Relaxed point defects in Cu2MgP2S6 (R3)

Each is one defect in a periodic cell, named by the atoms that it adds and removes. Nearby atoms may have rearranged, and its site needn't be the most stable one. Unless it was free, the lattice is the bulk crystal's, which may come from another functional.

One Cu vacancy (Cu9Mg5P10S30, charge -3), loosely relaxed in r2SCAN+rVV10:
54
Lattice="-6.1042 -3.5243 6.6085 -9.1563 5.2864 0 -6.1042 -7.0485 -6.6085" pbc="T T T"
P -9.093 -5.238 -6.537
Mg -12.147 -3.497 -5.433
P -9.166 -5.33 -4.319
P -12.233 -0.041 -4.293
Cu -15.284 -1.81 -4.059
Cu -9.154 -1.817 -4.037
S -10.064 -7.098 -3.794
S -16.413 -3.697 -3.776
S -13.313 -5.192 -3.742
S -7.226 -5.201 -3.7
S -10.249 -3.711 -3.7
S -4.191 -3.737 -3.699
S -13.096 -1.814 -3.733
S -4.813 -1.789 -1.024
S -7.99 -3.286 -0.578
S -11.105 -8.612 -0.487
S -17.375 -5.195 -0.451
S -8.219 0.025 -0.481
S -2.142 0.033 -0.451
S -11.082 1.864 -0.477
S -4.954 1.936 -0.501
S -8.009 3.407 -0.451
S -14.226 -7.093 -0.397
S -11.323 -5.208 -0.446
S -14.181 -3.374 -0.372
S -11.09 -1.862 -0.448
S -17.235 -1.826 -0.369
Cu -5.991 -0.028 -0.352
S -14.417 0.114 -0.418
Cu -9.107 -5.156 -0.128
Cu -12.244 -0.002 -0.133
P -18.302 -3.528 0.098
P -12.255 -3.456 0.094
P -5.973 -3.231 0.107
P -9.124 1.767 0.086
Mg -3.281 -1.845 1.059
Mg -12.233 -7.026 1.184
Mg -9.046 -1.817 1.175
Mg -15.271 -1.612 1.333
P -6.319 -3.781 2.278
P -12.183 -3.519 2.306
P -9.168 1.749 2.304
Cu -6.163 -0.103 2.538
Cu -12.233 0.021 2.577
Cu -9.116 -5.362 2.787
S -10.212 -3.424 2.827
S -10.029 -0.014 2.84
S -13.441 1.84 2.839
S -13.069 -5.282 2.862
S -16.393 -3.475 2.902
S -7.252 -1.989 2.956
S -13.257 -1.919 2.98
S -16.139 -0.207 3.378
Cu -6.054 -3.492 6.427

One P vacancy (Cu10Mg5P9S30, charge +1), loosely relaxed in r2SCAN+rVV10:
54
Lattice="-6.1042 -3.5243 6.6085 -9.1563 5.2864 0 -6.1042 -7.0485 -6.6085" pbc="T T T"
P -9.155 -5.314 -6.502
Mg -12.163 -3.525 -5.363
P -9.146 -5.323 -4.267
P -12.223 -0.016 -4.249
Cu -15.257 -1.814 -4.009
Cu -9.164 -1.795 -4
S -10.026 -7.076 -3.673
S -7.197 -5.204 -3.684
S -13.32 -5.136 -3.689
S -16.328 -3.696 -3.672
S -10.238 -3.709 -3.661
S -4.16 -3.68 -3.662
S -13.069 -1.777 -3.674
S -10.282 0.093 -3.624
S -7.993 -3.47 -0.608
S -11.112 -8.705 -0.45
S -14.162 -7.216 -0.474
S -17.449 -5.301 -0.455
S -11.354 -5.323 -0.46
S -14.181 -3.398 -0.481
S -11.06 -1.993 -0.529
S -4.963 -1.93 -0.484
S -2.194 -0.023 -0.464
S -5 1.889 -0.469
S -17.203 -1.931 -0.443
Cu -12.06 -0.056 -0.42
S -8.271 -0.033 -0.352
S -11.066 1.899 -0.398
S -8.036 3.348 -0.413
S -14.298 -0.036 -0.319
Cu -15.256 -5.319 -0.13
Cu -9.158 -5.32 -0.14
Cu -6.062 -0.034 -0.122
P -12.229 -3.568 0.081
P -18.314 -3.55 0.124
P -6.081 -3.524 0.098
P -9.117 1.741 0.143
Mg -9.121 -2.029 1.095
Mg -12.217 -7.082 1.24
Mg -15.324 -1.882 1.299
Mg -3.055 -1.765 1.267
Cu -13.211 -0.068 1.803
P -12.237 -3.529 2.314
P -6.168 -3.479 2.336
S -9.186 1.64 2.413
Cu -9.207 -5.28 2.596
Cu -6.118 0.031 2.616
S -13.073 -5.291 2.907
S -7.03 -5.247 2.907
S -10.285 -3.366 2.906
S -7.28 -1.854 2.879
S -13.382 1.86 2.934
S -13.291 -1.931 2.987
Cu -15.261 1.719 6.498

One P vacancy (Cu10Mg5P9S30, charge -1), loosely relaxed in r2SCAN+rVV10:
54
Lattice="-6.1042 -3.5243 6.6085 -9.1563 5.2864 0 -6.1042 -7.0485 -6.6085" pbc="T T T"
P -9.205 -5.214 -6.527
Mg -12.021 -3.473 -5.259
P -9.119 -5.298 -4.287
P -12.2 -0.004 -4.29
Cu -15.272 -1.884 -4.088
Cu -9.143 -1.75 -4.059
S -13.306 -5.128 -3.94
S -16.247 -3.842 -3.949
S -7.154 -5.215 -3.756
S -9.978 -7.047 -3.711
S -4.139 -3.66 -3.743
S -13.073 -1.75 -3.702
S -10.155 -3.671 -3.602
S -11.103 2.229 -0.653
S -14.188 -7.122 -0.477
S -17.498 -5.326 -0.491
S -11.342 -5.253 -0.486
S -14.152 -3.346 -0.497
S -17.242 -1.941 -0.507
S -2.296 0.104 -0.536
S -5.068 1.977 -0.456
S -11.167 -8.804 -0.445
S -8.032 -3.414 -0.428
S -11.081 -1.863 -0.439
S -5.037 -1.817 -0.438
S -14.243 0.097 -0.408
S -9.096 2.903 -0.378
Cu -15.297 -5.231 -0.209
Cu -11.962 0.22 -0.159
Cu -9.142 -5.316 -0.127
Cu -6.174 0.065 -0.081
P -18.345 -3.566 0.09
P -12.194 -3.483 0.097
P -6.067 -3.474 0.135
S -8.34 0.077 0.084
Mg -12.214 -7.059 1.181
Mg -2.986 -1.75 1.21
Mg -15.228 -1.72 1.194
Mg -9.139 -1.816 1.352
P -8.978 1.588 1.632
P -12.21 -3.524 2.333
P -6.061 -3.488 2.364
Cu -12.181 -0.019 2.531
Cu -9.119 -5.291 2.61
Cu -6.061 0.017 2.576
S -10.008 0.074 2.753
S -13.065 -5.295 2.881
S -16.349 -3.386 2.881
S -13.298 -1.91 2.942
S -16.085 0.017 2.895
S -13.266 1.88 2.914
S -10.277 -3.436 2.967
S -7.139 -1.897 3.011
Cu -15.34 1.591 6.458

One P vacancy (Cu10Mg5P9S30, charge -3), loosely relaxed in r2SCAN+rVV10:
54
Lattice="-6.1042 -3.5243 6.6085 -9.1563 5.2864 0 -6.1042 -7.0485 -6.6085" pbc="T T T"
P -9.172 -5.297 -6.563
Mg -12.296 -3.594 -5.379
P -9.169 -5.29 -4.326
P -12.208 -0.011 -4.264
Cu -15.283 -1.787 -4.07
Cu -9.148 -1.755 -4.07
S -13.444 -5.201 -3.962
S -16.232 -3.746 -3.962
S -10.027 -7.033 -3.727
S -7.214 -5.156 -3.732
S -10.243 -3.653 -3.738
S -4.142 -3.655 -3.711
S -13.088 -1.732 -3.676
S -11.109 -8.668 -0.467
S -14.156 -7.183 -0.499
S -17.461 -5.283 -0.473
S -11.352 -5.282 -0.476
S -14.167 -3.372 -0.479
S -11.125 -1.891 -0.481
S -2.176 0.015 -0.494
S -5.011 1.896 -0.516
S -8.067 -3.376 -0.41
S -17.203 -1.907 -0.45
S -5.01 -1.891 -0.413
S -14.408 0.016 -0.43
Cu -15.262 -5.285 -0.241
S -8.318 0.154 -0.163
Cu -9.151 -5.294 -0.13
Cu -12.205 0.027 -0.072
Cu -6.147 -0.003 -0.089
S -10.988 1.838 -0.139
S -8.18 3.306 -0.149
P -18.312 -3.539 0.11
P -12.203 -3.506 0.082
P -6.103 -3.506 0.162
Mg -12.224 -7.064 1.204
Mg -15.246 -1.748 1.249
P -9.157 1.755 1.248
Mg -2.968 -1.815 1.259
Mg -9.142 -1.639 1.256
P -12.205 -3.516 2.317
P -6.097 -3.516 2.399
Cu -9.144 -5.282 2.6
Cu -12.167 -0.033 2.585
Cu -6.12 0.043 2.56
S -10.004 0.14 2.666
S -13.068 -5.288 2.878
S -16.358 -3.389 2.923
S -10.261 -3.399 2.898
S -13.302 -1.919 2.936
S -16.12 -0.011 2.946
S -7.174 -1.896 2.969
S -13.314 1.842 2.972
Cu -15.236 1.74 6.497

One P vacancy (Cu10Mg5P9S30, charge -5), relaxed in r2SCAN+rVV10:
54
Lattice="-6.1042 -3.5243 6.6085 -9.1563 5.2864 0 -6.1042 -7.0485 -6.6085" pbc="T T T"
Mg -12.383 -3.67 -5.418
P -9.17 -5.283 -4.392
P -12.217 -0.024 -4.295
Cu -15.325 -1.744 -4.096
Cu -9.142 -1.749 -4.136
S -9.995 -7.031 -3.8
S -13.363 -5.188 -3.845
S -7.218 -5.101 -3.789
S -16.294 -3.658 -3.841
S -4.153 -3.662 -3.753
S -10.248 -3.638 -3.827
S -13.114 -1.734 -3.721
S -14.145 -7.18 -0.556
S -2.146 0.024 -0.552
S -5.012 1.873 -0.563
S -11.085 -8.644 -0.51
S -17.442 -5.279 -0.489
S -11.345 -5.278 -0.512
S -14.167 -3.357 -0.507
S -11.137 -1.874 -0.518
S -8.083 -3.389 -0.404
S -17.191 -1.897 -0.446
S -5.012 -1.907 -0.407
S -14.44 0 -0.435
S -8.315 0.061 -0.407
S -11.099 1.871 -0.402
S -8.087 3.379 -0.385
Cu -15.244 -5.279 -0.316
Cu -9.156 -5.303 -0.124
Cu -12.232 0.046 -0.11
Cu -6.168 -0.024 -0.128
P -12.198 -3.492 0.042
P -18.297 -3.543 0.082
P -6.112 -3.508 0.155
Mg -12.218 -7.063 1.139
P -9.163 1.767 1.147
Mg -2.866 -1.881 1.208
Mg -15.248 -1.746 1.245
Mg -9.121 -1.526 1.204
P -12.2 -3.521 2.275
P -6.09 -3.512 2.383
Cu -6.085 0.062 2.52
Cu -9.144 -5.294 2.597
Cu -12.181 -0.079 2.563
S -13.062 -5.306 2.804
S -10.26 -3.41 2.849
S -10.038 0.043 2.755
S -16.363 -3.398 2.893
S -13.322 -1.953 2.906
S -7.16 -1.878 2.933
S -16.123 -0.011 2.933
S -13.304 1.821 2.933
Cu -15.203 1.754 6.452
P -9.169 -1.78 6.592

One P vacancy (Cu10Mg5P9S30, charge -2, atomic moments summing to 0.8 μB), relaxed in r2SCAN+rVV10:
54
Lattice="-6.1042 -3.5243 6.6085 -9.1563 5.2864 0 -6.1042 -7.0485 -6.6085" pbc="T T T"
P -9.178 -5.285 -6.559
Mg -12.265 -3.565 -5.385
P -9.175 -5.287 -4.322
P -12.206 -0.008 -4.26
Cu -15.286 -1.791 -4.071
Cu -9.151 -1.758 -4.052
S -13.476 -5.218 -3.98
S -16.235 -3.754 -3.97
S -10.04 -7.03 -3.725
S -7.225 -5.162 -3.72
S -10.254 -3.654 -3.73
S -4.141 -3.656 -3.702
S -13.086 -1.738 -3.679
S -11.117 -8.677 -0.455
S -14.161 -7.178 -0.492
S -17.468 -5.289 -0.473
S -11.35 -5.292 -0.477
S -14.163 -3.379 -0.482
S -17.206 -1.914 -0.458
S -11.108 -1.912 -0.492
S -2.187 0.027 -0.507
S -5.018 1.9 -0.517
S -8.051 -3.39 -0.423
S -5.001 -1.894 -0.422
S -14.388 0.014 -0.434
Cu -15.27 -5.282 -0.213
Cu -9.15 -5.3 -0.132
Cu -12.18 0.007 -0.073
Cu -6.145 -0.005 -0.085
S -8.319 0.172 -0.147
S -10.985 1.828 -0.118
S -8.216 3.288 -0.149
P -18.316 -3.54 0.115
P -12.2 -3.519 0.079
P -6.091 -3.512 0.157
Mg -12.223 -7.058 1.219
Mg -15.249 -1.755 1.244
Mg -9.111 -1.682 1.241
P -9.171 1.76 1.249
Mg -2.985 -1.771 1.255
P -12.197 -3.511 2.314
P -6.095 -3.519 2.394
Cu -9.143 -5.281 2.601
Cu -12.157 0.001 2.568
Cu -6.137 0.046 2.557
S -9.995 0.148 2.633
S -13.067 -5.273 2.892
S -16.358 -3.389 2.933
S -10.252 -3.39 2.896
S -13.285 -1.899 2.922
S -16.117 -0.009 2.944
S -7.172 -1.901 2.975
S -13.317 1.866 2.977
Cu -15.248 1.724 6.502

One P vacancy (Cu10Mg5P9S30, charge -4, atomic moments summing to 0.7 μB), loosely relaxed in r2SCAN+rVV10:
54
Lattice="-6.1042 -3.5243 6.6085 -9.1563 5.2864 0 -6.1042 -7.0485 -6.6085" pbc="T T T"
Mg -12.339 -3.627 -5.429
P -9.166 -5.287 -4.383
P -12.211 -0.02 -4.298
Cu -15.301 -1.757 -4.105
Cu -9.149 -1.756 -4.117
S -13.403 -5.204 -3.946
S -16.263 -3.693 -3.931
S -10.005 -7.033 -3.785
S -7.215 -5.124 -3.78
S -10.249 -3.65 -3.806
S -4.147 -3.662 -3.749
S -13.099 -1.735 -3.719
S -5.011 1.884 -0.564
S -11.097 -8.653 -0.51
S -14.151 -7.181 -0.548
S -17.453 -5.277 -0.504
S -11.349 -5.28 -0.514
S -14.168 -3.366 -0.51
S -17.196 -1.9 -0.464
S -11.133 -1.882 -0.519
S -14.427 0.003 -0.452
S -2.158 0.021 -0.546
S -8.074 -3.381 -0.426
S -5.009 -1.906 -0.433
Cu -15.255 -5.283 -0.294
S -8.313 0.112 -0.289
S -11.047 1.852 -0.286
S -8.133 3.342 -0.296
Cu -9.154 -5.297 -0.144
Cu -12.224 0.035 -0.11
Cu -6.151 -0.017 -0.136
P -12.2 -3.499 0.043
P -3.065 1.747 -0.01
P -18.305 -3.537 0.077
P -6.107 -3.511 0.138
Mg -12.22 -7.063 1.151
Mg -2.922 -1.845 1.211
Mg -15.246 -1.747 1.233
Mg -9.133 -1.587 1.211
P -9.166 1.774 1.177
P -12.204 -3.518 2.277
P -6.092 -3.514 2.371
Cu -6.095 0.048 2.511
Cu -9.144 -5.29 2.584
Cu -12.172 -0.054 2.552
S -10.019 0.099 2.679
S -13.066 -5.298 2.822
S -16.36 -3.394 2.892
S -10.262 -3.405 2.853
S -13.31 -1.934 2.905
S -7.166 -1.887 2.927
S -16.121 -0.01 2.923
S -13.308 1.833 2.932
Cu -15.215 1.748 6.452

One S vacancy (Cu10Mg5P10S29, charge +2), loosely relaxed in r2SCAN+rVV10:
54
Lattice="-6.1042 -3.5243 6.6085 -9.1563 5.2864 0 -6.1042 -7.0485 -6.6085" pbc="T T T"
P -9.172 -5.289 -6.52
Mg -12.241 -3.565 -5.366
Cu -8.788 -2.27 -4.47
P -9.189 -5.301 -4.285
P -12.335 -0.034 -4.197
Cu -15.43 -1.782 -4.05
S -10.003 -7.058 -3.669
S -13.309 -5.201 -3.679
S -7.229 -5.134 -3.663
S -10.259 -3.663 -3.68
S -13.218 -1.772 -3.68
S -16.344 -3.727 -3.632
S -4.135 -3.647 -3.577
S -14.392 0.085 -0.585
S -11.35 -5.263 -0.495
S -14.168 -3.351 -0.464
S -8.064 -3.345 -0.506
S -11.115 -1.876 -0.484
S -5.007 -1.847 -0.456
S -8.312 0.029 -0.515
S -2.196 0.013 -0.485
S -11.111 1.929 -0.494
S -5.012 1.93 -0.489
S -8.061 3.413 -0.453
S -11.106 -8.633 -0.444
S -14.167 -7.165 -0.434
S -17.474 -5.269 -0.399
Cu -15.273 -5.249 -0.297
S -17.202 -1.88 -0.331
Cu -9.155 -5.253 -0.164
Cu -12.211 0.021 -0.174
Cu -6.125 0.039 -0.145
P -12.197 -3.507 0.081
P -6.113 -3.474 0.071
P -9.162 1.776 0.086
P -18.315 -3.511 0.163
Mg -15.077 -1.586 1.118
Mg -12.187 -6.991 1.216
Mg -3.052 -1.769 1.224
Mg -9.134 -1.741 1.203
P -12.18 -3.509 2.316
P -6.098 -3.535 2.309
P -9.142 1.72 2.32
Cu -9.165 -5.302 2.553
Cu -12.227 -0.054 2.561
Cu -6.083 -0.04 2.585
S -10.243 -3.383 2.914
S -13.338 -1.936 2.933
S -7.193 -1.934 2.927
S -16.117 -0.029 2.872
S -10.032 -0.015 2.901
S -13.3 1.856 2.899
S -12.984 -5.258 2.985
Cu -6.103 -3.486 6.44

One S vacancy (Cu10Mg5P10S29, charge -2), loosely relaxed in r2SCAN+rVV10:
54
Lattice="-6.1042 -3.5243 6.6085 -9.1563 5.2864 0 -6.1042 -7.0485 -6.6085" pbc="T T T"
P -9.193 -5.307 -6.301
Mg -11.977 -3.348 -5.257
P -12.167 0.069 -4.262
S -9.857 -2.702 -4.108
P -9.365 -5.347 -4.035
Cu -15.345 -1.768 -4.033
Cu -10.161 -0.601 -3.956
S -4.21 -3.62 -3.757
S -9.939 -7.363 -3.746
S -13.185 -5.259 -3.734
S -7.296 -5.209 -3.654
S -16.281 -3.753 -3.724
S -13.175 -1.682 -3.74
S -17.498 -5.212 -0.587
S -14.354 -0.018 -0.594
S -8.266 -0.016 -0.553
S -11.163 -8.653 -0.461
S -11.345 -5.334 -0.485
S -14.169 -3.553 -0.452
S -8.034 -3.406 -0.547
S -11.114 -1.967 -0.518
S -17.228 -1.907 -0.486
S -4.98 -1.94 -0.488
S -11.042 1.853 -0.53
S -14.251 -7.225 -0.414
S -2.213 0.013 -0.411
S -5.034 1.891 -0.358
S -8.007 3.396 -0.447
Cu -9.155 -5.29 -0.187
Cu -12.163 -0.044 -0.2
Cu -6.084 -0.047 -0.11
P -6.081 -3.573 0.028
P -12.205 -3.592 0.101
P -18.362 -3.527 0.107
P -9.077 1.751 0.072
Cu -15.333 -5.314 0.469
Mg -15.18 -1.797 1.044
Mg -9.114 -1.794 1.137
Mg -2.977 -1.848 1.162
Mg -12.355 -7.106 1.287
P -12.147 -3.602 2.329
P -6.072 -3.649 2.259
P -9.041 1.712 2.303
Cu -12.124 -0.109 2.529
Cu -9.164 -5.285 2.556
Cu -6.02 -0.149 2.611
S -13.297 -1.964 2.837
S -16.122 -0.138 2.787
S -9.927 -0.059 2.849
S -13.287 1.743 2.844
S -10.184 -3.342 2.861
S -7.166 -2.042 2.865
S -12.996 -5.248 2.971
Cu -6.116 -3.538 6.52

One S vacancy (Cu10Mg5P10S29, charge -4), loosely relaxed in r2SCAN+rVV10:
54
Lattice="-6.1042 -3.5243 6.6085 -9.1563 5.2864 0 -6.1042 -7.0485 -6.6085" pbc="T T T"
P -9.208 -5.277 -6.354
Mg -11.867 -3.285 -5.203
P -12.371 -0.065 -4.172
P -9.398 -5.201 -4.124
Cu -15.582 -1.77 -4.076
S -9.924 -2.241 -4.034
S -13.417 -1.829 -3.899
S -4.425 -3.732 -3.798
S -9.97 -7.174 -3.726
S -13.207 -5.135 -3.73
S -7.356 -5.113 -3.7
S -16.375 -3.79 -3.673
S -11.263 -5.333 -0.586
S -17.525 -5.215 -0.589
S -14.346 -0.001 -0.55
S -8.296 0.02 -0.569
S -11.172 -8.655 -0.535
S -14.304 -7.176 -0.456
S -14.084 -3.583 -0.481
S -7.989 -3.412 -0.546
S -11.064 -1.952 -0.545
S -17.244 -1.95 -0.482
S -4.987 -1.93 -0.483
S -8.042 3.398 -0.499
S -2.217 0.026 -0.399
S -11.107 1.867 -0.399
S -5.061 1.904 -0.373
Cu -9.085 -5.304 -0.082
Cu -12.164 -0.072 -0.14
Cu -6.11 -0.05 -0.103
P -12.111 -3.61 0.06
P -9.115 1.783 0.061
P -6.069 -3.558 0.158
P -18.393 -3.539 0.155
Cu -15.385 -5.261 0.453
Mg -15.054 -1.86 1.002
Mg -9.039 -1.799 1.139
Mg -12.362 -7.075 1.166
Mg -3.06 -1.789 1.226
P -11.945 -3.659 2.277
P -9.058 1.747 2.297
P -6.161 -3.681 2.382
Cu -8.957 -5.664 2.616
Cu -12.106 -0.009 2.56
Cu -6.026 0.023 2.553
S -9.913 -3.623 2.695
S -13.004 -1.992 2.821
S -7.112 -1.851 2.765
S -9.901 -0.04 2.835
S -13.279 1.841 2.814
S -12.953 -5.231 2.87
Cu -16.315 -3.586 2.852
S -16.107 -1.358 3.021
Cu -6.115 -3.523 6.527

One S vacancy (Cu10Mg5P10S29, charge +1, atomic moments summing to 0.7 μB), relaxed in r2SCAN+rVV10:
54
Lattice="-6.1042 -3.5243 6.6085 -9.1563 5.2864 0 -6.1042 -7.0485 -6.6085" pbc="T T T"
P -9.18 -5.284 -6.493
Mg -12.242 -3.523 -5.363
Cu -8.795 -2.32 -4.506
P -9.197 -5.32 -4.26
P -12.141 -0.012 -4.179
Cu -15.326 -1.763 -4.024
S -10.026 -7.078 -3.668
S -13.322 -5.194 -3.692
S -16.348 -3.693 -3.665
S -10.271 -3.684 -3.666
S -13.131 -1.761 -3.704
S -7.244 -5.164 -3.647
S -4.124 -3.668 -3.638
S -14.393 0.085 -0.581
S -11.356 -5.272 -0.485
S -14.172 -3.354 -0.487
S -8.068 -3.349 -0.499
S -11.114 -1.884 -0.485
S -5.013 -1.848 -0.455
S -8.316 0.028 -0.509
S -2.19 0.028 -0.468
S -11.117 1.926 -0.5
S -5.016 1.932 -0.476
S -8.069 3.41 -0.462
S -11.095 -8.633 -0.428
S -14.167 -7.156 -0.384
S -17.484 -5.268 -0.428
S -17.204 -1.884 -0.384
Cu -15.289 -5.244 -0.312
Cu -9.158 -5.261 -0.156
Cu -12.211 0.015 -0.18
Cu -6.128 0.037 -0.139
P -12.206 -3.513 0.075
P -6.115 -3.478 0.073
P -9.167 1.778 0.084
P -18.308 -3.509 0.2
Mg -15.128 -1.605 1.096
Mg -3.053 -1.765 1.223
Mg -9.147 -1.742 1.205
Mg -12.149 -7.03 1.267
P -12.205 -3.508 2.308
P -6.108 -3.539 2.309
P -9.158 1.741 2.317
Cu -9.184 -5.291 2.564
Cu -12.229 -0.035 2.559
Cu -6.107 -0.038 2.587
S -10.266 -3.37 2.906
S -13.354 -1.918 2.901
S -7.207 -1.937 2.923
S -16.134 -0.032 2.859
S -10.036 -0.006 2.896
S -13.317 1.863 2.901
S -13.016 -5.247 2.977
Cu -6.095 -3.483 6.489

One S vacancy (Cu10Mg5P10S29, charge -1, atomic moments summing to 0.7 μB), relaxed in r2SCAN+rVV10:
54
Lattice="-6.1042 -3.5243 6.6085 -9.1563 5.2864 0 -6.1042 -7.0485 -6.6085" pbc="T T T"
P -9.145 -5.31 -6.439
Mg -12.142 -3.447 -5.384
P -9.215 -5.254 -4.193
P -12.053 -0.032 -4.237
S -10.016 -3.052 -4.095
Cu -15.288 -1.761 -4.039
Cu -10.011 -0.825 -3.955
S -9.972 -7.175 -3.73
S -13.245 -5.208 -3.741
S -7.22 -5.169 -3.685
S -16.317 -3.703 -3.731
S -4.082 -3.692 -3.713
S -13.12 -1.745 -3.729
S -17.452 -5.244 -0.566
S -14.369 0.013 -0.592
S -14.177 -7.232 -0.482
S -11.34 -5.316 -0.465
S -8.057 -3.401 -0.523
S -11.156 -1.957 -0.492
S -4.995 -1.919 -0.508
S -8.3 -0.022 -0.535
S -2.179 -0.011 -0.458
S -11.08 1.876 -0.528
S -8.03 3.375 -0.494
S -11.099 -8.667 -0.429
S -17.197 -1.911 -0.436
S -5.002 1.871 -0.44
S -14.221 -3.592 -0.349
Cu -12.184 -0.025 -0.177
Cu -6.108 -0.033 -0.158
Cu -9.147 -5.303 -0.147
P -6.097 -3.542 0.036
P -18.299 -3.554 0.141
P -12.236 -3.588 0.131
P -9.123 1.749 0.064
Cu -15.328 -5.508 0.519
Mg -15.139 -1.711 1.068
Mg -9.154 -1.792 1.173
Mg -3.027 -1.786 1.182
Mg -12.234 -7.066 1.281
P -6.081 -3.589 2.269
P -9.098 1.742 2.297
P -12.189 -3.574 2.354
Cu -9.159 -5.293 2.583
Cu -12.168 -0.053 2.556
Cu -6.049 -0.074 2.578
S -16.112 -0.076 2.816
S -13.113 -5.225 2.941
S -10.227 -3.375 2.9
S -7.177 -1.977 2.865
S -13.312 -1.924 2.88
S -9.973 -0.023 2.86
S -13.295 1.826 2.858
Cu -6.085 -3.536 6.491

One S vacancy (Cu10Mg5P10S29, charge -3, atomic moments summing to 0.7 μB), loosely relaxed in r2SCAN+rVV10:
54
Lattice="-6.1042 -3.5243 6.6085 -9.1563 5.2864 0 -6.1042 -7.0485 -6.6085" pbc="T T T"
P -9.196 -5.285 -6.367
Mg -11.929 -3.322 -5.255
P -12.376 -0.073 -4.264
P -9.362 -5.21 -4.146
Cu -15.53 -1.768 -4.08
S -10.016 -2.184 -4.023
S -13.367 -1.816 -3.855
S -4.383 -3.762 -3.777
S -9.969 -7.153 -3.716
S -13.212 -5.159 -3.719
S -7.327 -5.122 -3.71
S -16.353 -3.773 -3.68
Cu -10.256 -0.04 -3.726
S -11.164 -8.663 -0.553
S -11.271 -5.334 -0.573
S -17.504 -5.228 -0.614
S -14.338 0.025 -0.573
S -8.297 0.015 -0.564
S -7.994 -3.411 -0.536
S -11.076 -1.956 -0.517
S -17.23 -1.947 -0.512
S -4.981 -1.915 -0.482
S -8.034 3.396 -0.479
S -14.294 -7.168 -0.442
S -14.101 -3.582 -0.441
S -2.216 0.026 -0.427
S -11.103 1.872 -0.4
S -5.051 1.905 -0.377
Cu -9.088 -5.309 -0.104
Cu -12.162 -0.066 -0.128
Cu -6.112 -0.042 -0.107
P -12.122 -3.613 0.084
P -18.373 -3.546 0.075
P -6.064 -3.54 0.149
P -9.116 1.775 0.072
Cu -15.361 -5.301 0.491
Mg -15.034 -1.785 0.983
Mg -12.331 -7.082 1.158
Mg -9.038 -1.801 1.153
Mg -3.051 -1.777 1.225
P -11.965 -3.665 2.3
P -9.061 1.738 2.305
P -6.136 -3.684 2.372
Cu -9.007 -5.614 2.608
Cu -12.124 -0.028 2.574
Cu -6.025 -0.005 2.567
S -9.945 -3.592 2.738
S -13.046 -2.013 2.849
S -7.112 -1.882 2.795
S -9.911 -0.045 2.844
S -13.266 1.845 2.818
S -12.913 -5.277 2.898
S -16.183 -1.348 2.993
Cu -6.119 -3.528 6.491

One interstitial Mg atom (Cu10Mg6P10S30, charge +2), loosely relaxed in r2SCAN+rVV10:
56
Lattice="-6.1042 -3.5243 6.6085 -9.1563 5.2864 0 -6.1042 -7.0485 -6.6085" pbc="T T T"
P -9.226 -5.25 -6.529
Mg -12.186 -3.544 -5.398
Mg -15.378 -1.683 -5.421
P -9.216 -5.25 -4.304
P -12.272 0.085 -4.242
Cu -9.228 -1.723 -4.017
S -13.256 -1.708 -3.909
S -7.248 -5.23 -3.807
S -16.304 -3.569 -3.761
S -10.067 -7.012 -3.703
S -13.392 -5.14 -3.715
S -10.294 -3.637 -3.68
S -4.238 -3.606 -3.678
Cu -14.303 -3.215 -2.504
S -14.211 -7.171 -0.518
S -8.113 -7.111 -0.467
S -11.433 -5.254 -0.486
S -17.505 -5.205 -0.476
S -8.158 -3.33 -0.537
S -11.194 -1.868 -0.512
S -5.103 -1.856 -0.52
S -14.504 0.036 -0.484
S -8.372 0.057 -0.54
S -11.22 1.944 -0.498
S -5.067 1.933 -0.523
S -11.157 -8.734 -0.444
S -2.153 0.084 -0.425
S -14.267 -3.352 -0.328
S -8.2 3.522 -0.31
Cu -15.311 -5.305 -0.186
Cu -12.307 0.024 -0.19
Cu -6.188 0.044 -0.158
Cu -9.239 -5.229 -0.145
P -6.208 -3.481 0.04
P -9.265 1.778 0.041
P -12.232 -3.492 0.134
P -18.346 -3.421 0.147
Mg -3.186 -1.65 1.138
Mg -12.334 -6.95 1.239
Mg -9.234 -1.73 1.186
Mg -15.363 -1.652 1.297
P -6.244 -3.473 2.268
P -9.246 1.758 2.262
P -12.267 -3.483 2.364
Cu -12.259 -0.014 2.527
Cu -9.232 -5.243 2.612
Cu -6.136 0.029 2.597
S -13.371 1.89 2.741
S -13.146 -5.235 2.932
S -10.318 -3.343 2.925
S -13.377 -1.87 2.938
S -7.273 -1.844 2.901
S -10.09 0.034 2.901
S -7.05 -5.21 2.951
S -16.446 -3.369 2.972
Cu -13.43 1.697 4.92

One interstitial Mg atom (Cu10Mg6P10S30, charge +1, atomic moments summing to 0.6 μB), loosely relaxed in r2SCAN+rVV10:
56
Lattice="-6.1042 -3.5243 6.6085 -9.1563 5.2864 0 -6.1042 -7.0485 -6.6085" pbc="T T T"
P -9.244 -5.253 -6.538
Mg -12.223 -3.475 -5.427
Mg -15.36 -1.649 -5.412
P -9.23 -5.24 -4.314
P -12.272 0.096 -4.206
Cu -9.235 -1.715 -4.007
S -16.285 -3.589 -3.866
S -7.261 -5.212 -3.803
S -13.401 -5.141 -3.848
S -13.25 -1.668 -3.816
S -10.067 -7.006 -3.714
S -10.311 -3.627 -3.691
S -4.23 -3.588 -3.648
S -10.333 0.172 -3.613
Cu -14.346 -3.376 -2.529
S -14.224 -7.167 -0.512
S -11.44 -5.269 -0.47
S -8.169 -3.366 -0.481
S -11.177 -1.892 -0.499
S -5.12 -1.875 -0.498
S -8.388 -0.145 -0.498
S -14.542 0.012 -0.461
S -11.348 1.873 -0.454
S -5.089 1.938 -0.519
S -11.135 -8.644 -0.408
S -8.084 -7.096 -0.431
S -17.462 -5.151 -0.45
S -2.156 0.096 -0.434
S -14.254 -3.334 -0.346
P -9.272 1.73 -0.255
S -8.145 3.763 -0.251
Cu -15.279 -5.283 -0.175
Cu -12.356 -0.058 -0.165
Cu -6.215 0.039 -0.187
Cu -9.254 -5.254 -0.107
P -12.228 -3.496 0.133
P -6.217 -3.495 0.083
P -18.338 -3.391 0.179
Mg -3.158 -1.661 1.122
Mg -9.232 -1.745 1.247
Mg -12.322 -6.95 1.254
Mg -15.361 -1.653 1.332
P -9.239 1.76 2.013
P -6.224 -3.474 2.314
P -12.271 -3.485 2.368
Cu -12.251 0.001 2.513
Cu -9.208 -5.235 2.648
Cu -6.135 0.025 2.556
S -10.072 0.083 2.826
S -13.351 1.92 2.759
S -13.152 -5.235 2.934
S -7.255 -1.848 2.941
S -7.026 -5.212 3.006
S -10.325 -3.35 2.951
S -13.365 -1.863 2.951
Cu -13.373 1.654 4.91
